Relaxed structures: R-3m CdCl2(0001) on Fm-3m BaSe(100)

9 cells of CdCl2(0001) on 5 of BaSe(100), with [10-10] along [001]; the film is strained by −0.6% and −4.4% in the plane and +2.8% along its normal. The learned potential PET-MAD placed the film on the substrate, for up to three pairs of terminations. DFT then relaxed up to 6 Å on each side of the interface, with the rest of the substrate held and the rest of the film rigid, and the same atoms of each slab alone.

The interface (30 Ba, 36 Cd, 72 Cl and 30 Se atoms), relaxed in r2SCAN+rVV10:
168
Lattice="4.6734 4.6734 0 -14.0203 9.3468 0 0 0 53.76" pbc="T T F"
Se 0.002 0.005 6.613
Ba -2.334 2.341 6.636
Ba 2.339 2.34 6.636
Se -4.672 4.679 6.613
Se 0.002 4.679 6.613
Ba -7.008 7.014 6.636
Ba -2.334 7.014 6.636
Se -9.345 9.352 6.613
Se -4.672 9.352 6.613
Ba -7.008 11.687 6.636
Ba 0.003 0.005 9.866
Se -2.335 2.343 9.871
Se 2.338 2.343 9.871
Ba -4.67 4.679 9.866
Ba 0.003 4.679 9.866
Se -7.009 7.017 9.871
Se -2.335 7.017 9.871
Ba -9.344 9.352 9.866
Ba -4.67 9.352 9.866
Se -7.008 11.69 9.871
Se 0 0 13.186
Ba -2.337 2.337 13.186
Ba 2.337 2.337 13.186
Se -4.673 4.673 13.186
Se 0 4.673 13.186
Ba -7.01 7.01 13.186
Ba -2.337 7.01 13.186
Se -9.347 9.347 13.186
Se -4.673 9.347 13.186
Ba -7.01 11.684 13.186
Ba 0 0 16.491
Se -2.337 2.337 16.491
Se 2.337 2.337 16.491
Ba -4.673 4.673 16.491
Ba 0 4.673 16.491
Se -7.01 7.01 16.491
Se -2.337 7.01 16.491
Ba -9.347 9.347 16.491
Ba -4.673 9.347 16.491
Se -7.01 11.684 16.491
Ba -2.339 2.333 19.801
Ba 2.333 2.331 19.8
Se -4.678 4.667 19.805
Se -0.002 4.67 19.811
Se 4.669 4.667 19.805
Ba -7.013 7.006 19.802
Ba -2.341 7.005 19.8
Se -9.35 9.342 19.81
Se -4.676 9.342 19.81
Ba -7.013 11.679 19.802
Se -2.35 6.995 23.05
Se -11.696 11.668 23.05
Se -2.335 2.336 23.051
Ba -4.676 4.666 23.054
Ba -0.006 4.665 23.066
Ba 4.668 4.668 23.054
Se -7.013 7.002 23.052
Ba -9.352 9.338 23.065
Ba -4.68 9.34 23.065
Se -7.016 11.678 23.052
Cl 0.114 2.223 26.312
Cl -2.437 4.775 26.312
Cl -5.03 7.444 26.29
Cl -1.356 8.493 26.285
Cl -11.237 8.977 26.289
Cl -10.189 12.65 26.284
Cl 1.137 5.795 26.369
Cl -8.742 6.345 26.353
Cl -7.663 9.94 26.352
Cd -2.939 6.904 27.72
Cd -11.777 11.068 27.721
Cd -3.994 3.265 27.829
Cd 3.28 5.339 27.831
Cd -6.589 5.876 27.766
Cd -8.132 12.093 27.765
Cd -0.375 4.285 27.896
Cd -9.204 8.452 27.882
Cd -5.557 9.477 27.882
Cl -1.924 2.736 29.327
Cl 1.757 3.762 29.292
Cl -4.489 5.387 29.259
Cl -0.898 6.416 29.292
Cl -7.096 7.914 29.319
Cl -3.422 8.972 29.271
Cl -13.292 9.517 29.262
Cl -9.709 10.586 29.273
Cl -6.094 11.586 29.318
Cl -4.035 3.22 32.273
Cl -0.401 4.258 32.273
Cl 3.234 5.297 32.273
Cl -6.632 5.816 32.273
Cl -2.997 6.855 32.273
Cl -9.228 8.412 32.273
Cl -5.593 9.451 32.273
Cl -11.825 11.009 32.273
Cl -8.19 12.047 32.273
Cd -1.949 2.712 33.764
Cd 1.686 3.75 33.764
Cd -4.545 5.308 33.764
Cd -0.91 6.347 33.764
Cd -7.141 7.905 33.764
Cd -3.506 8.943 33.764
Cd -13.372 9.462 33.764
Cd -9.738 10.501 33.764
Cd -6.103 11.539 33.764
Cl 0.139 2.204 35.253
Cl -2.457 4.801 35.253
Cl 1.178 5.839 35.253
Cl -8.688 6.359 35.253
Cl -5.053 7.397 35.253
Cl -1.418 8.436 35.253
Cl -11.284 8.955 35.253
Cl -7.65 9.993 35.253
Cl -10.246 12.59 35.253
Cl -1.958 2.7 38.225
Cl 1.677 3.739 38.225
Cl -4.555 5.297 38.225
Cl -0.92 6.335 38.225
Cl -7.151 7.893 38.225
Cl -3.516 8.932 38.225
Cl -13.382 9.451 38.225
Cl -9.747 10.489 38.225
Cl -6.113 11.528 38.225
Cd 0.129 2.193 39.716
Cd -2.468 4.789 39.716
Cd 1.167 5.827 39.716
Cd -8.699 6.347 39.716
Cd -5.064 7.385 39.716
Cd -1.429 8.424 39.716
Cd -11.295 8.943 39.716
Cd -7.661 9.982 39.716
Cd -10.257 12.578 39.716
Cl -4.015 3.243 41.205
Cl -0.38 4.281 41.205
Cl 3.255 5.32 41.205
Cl -6.611 5.839 41.205
Cl -2.976 6.878 41.205
Cl -9.207 8.436 41.205
Cl -5.572 9.474 41.205
Cl -11.804 11.032 41.205
Cl -8.169 12.07 41.205
Cl 0.094 2.156 44.184
Cl -2.502 4.753 44.184
Cl 1.133 5.791 44.184
Cl -8.733 6.311 44.184
Cl -5.098 7.349 44.184
Cl -1.464 8.388 44.184
Cl -11.33 8.907 44.184
Cl -7.695 9.945 44.184
Cl -10.291 12.542 44.184
Cd -4.051 3.205 45.669
Cd -0.416 4.244 45.669
Cd 3.219 5.282 45.669
Cd -6.647 5.802 45.669
Cd -3.012 6.84 45.669
Cd -9.243 8.398 45.669
Cd -5.609 9.437 45.669
Cd -11.84 10.994 45.669
Cd -8.205 12.033 45.669
Cl -1.965 2.695 47.162
Cl 1.67 3.734 47.162
Cl -4.561 5.292 47.162
Cl -0.926 6.33 47.162
Cl -7.158 7.888 47.162
Cl -3.523 8.926 47.162
Cl -13.389 9.446 47.162
Cl -9.754 10.484 47.162
Cl -6.119 11.523 47.162

The strained slab of R-3m CdCl2(0001) alone (36 Cd and 72 Cl atoms), relaxed in r2SCAN+rVV10:
108
Lattice="4.6734 4.6734 0 -14.0203 9.3468 0 0 0 34.56" pbc="T T F"
Cl -2.451 4.8 6.849
Cl 1.182 5.84 6.849
Cl -5.05 7.396 6.847
Cl -1.415 8.436 6.848
Cl -11.28 8.955 6.846
Cl -7.646 9.992 6.846
Cl -10.243 12.59 6.849
Cl 0.143 2.206 6.852
Cl -8.682 6.358 6.85
Cd -4 3.255 8.343
Cd -0.365 4.292 8.343
Cd 3.269 5.329 8.345
Cd -6.598 5.849 8.343
Cd -2.962 6.887 8.342
Cd -9.193 8.445 8.343
Cd -5.558 9.484 8.341
Cd -11.789 11.042 8.341
Cd -8.154 12.081 8.342
Cl -1.911 2.744 9.828
Cl 1.723 3.782 9.829
Cl -4.509 5.341 9.827
Cl -0.873 6.381 9.829
Cl -7.107 7.938 9.826
Cl -3.472 8.975 9.826
Cl -13.337 9.495 9.828
Cl -9.701 10.533 9.827
Cl -6.066 11.571 9.829
Cl -4.036 3.216 12.825
Cl -0.401 4.255 12.825
Cl 3.234 5.294 12.825
Cl -6.632 5.813 12.825
Cl -2.998 6.851 12.825
Cl -9.229 8.409 12.825
Cl -5.594 9.448 12.825
Cl -11.825 11.006 12.825
Cl -8.19 12.044 12.825
Cd -1.949 2.709 14.316
Cd 1.686 3.747 14.316
Cd -4.545 5.305 14.316
Cd -0.911 6.344 14.316
Cd -7.142 7.901 14.316
Cd -3.507 8.94 14.316
Cd -13.373 9.459 14.316
Cd -9.738 10.498 14.316
Cd -6.103 11.536 14.316
Cl 0.139 2.201 15.806
Cl -2.457 4.797 15.806
Cl 1.177 5.836 15.806
Cl -8.689 6.355 15.806
Cl -5.054 7.394 15.806
Cl -1.419 8.432 15.806
Cl -11.285 8.952 15.806
Cl -7.65 9.99 15.806
Cl -10.246 12.587 15.806
Cl -1.959 2.697 18.777
Cl 1.676 3.736 18.777
Cl -4.555 5.294 18.777
Cl -0.92 6.332 18.777
Cl -7.152 7.89 18.777
Cl -3.517 8.928 18.777
Cl -13.383 9.448 18.777
Cl -9.748 10.486 18.777
Cl -6.113 11.525 18.777
Cd 0.128 2.189 20.268
Cd -2.468 4.786 20.268
Cd 1.166 5.824 20.268
Cd -8.7 6.344 20.268
Cd -5.065 7.382 20.268
Cd -1.43 8.421 20.268
Cd -11.296 8.94 20.268
Cd -7.661 9.979 20.268
Cd -10.258 12.575 20.268
Cl -4.015 3.24 21.758
Cl -0.38 4.278 21.758
Cl 3.255 5.317 21.758
Cl -6.612 5.836 21.758
Cl -2.977 6.875 21.758
Cl -9.208 8.432 21.758
Cl -5.573 9.471 21.758
Cl -11.804 11.029 21.758
Cl -8.169 12.067 21.758
Cl 0.094 2.153 24.736
Cl -2.503 4.75 24.736
Cl 1.132 5.788 24.736
Cl -8.734 6.307 24.736
Cl -5.099 7.346 24.736
Cl -1.464 8.384 24.736
Cl -11.33 8.904 24.736
Cl -7.695 9.942 24.736
Cl -10.292 12.539 24.736
Cd -4.051 3.202 26.221
Cd -0.417 4.241 26.221
Cd 3.218 5.279 26.221
Cd -6.648 5.798 26.221
Cd -3.013 6.837 26.221
Cd -9.244 8.395 26.221
Cd -5.609 9.433 26.221
Cd -11.84 10.991 26.221
Cd -8.206 12.03 26.221
Cl -1.966 2.692 27.714
Cl 1.669 3.73 27.714
Cl -4.562 5.288 27.714
Cl -0.927 6.327 27.714
Cl -7.158 7.885 27.714
Cl -3.523 8.923 27.714
Cl -13.389 9.443 27.714
Cl -9.755 10.481 27.714
Cl -6.12 11.52 27.714
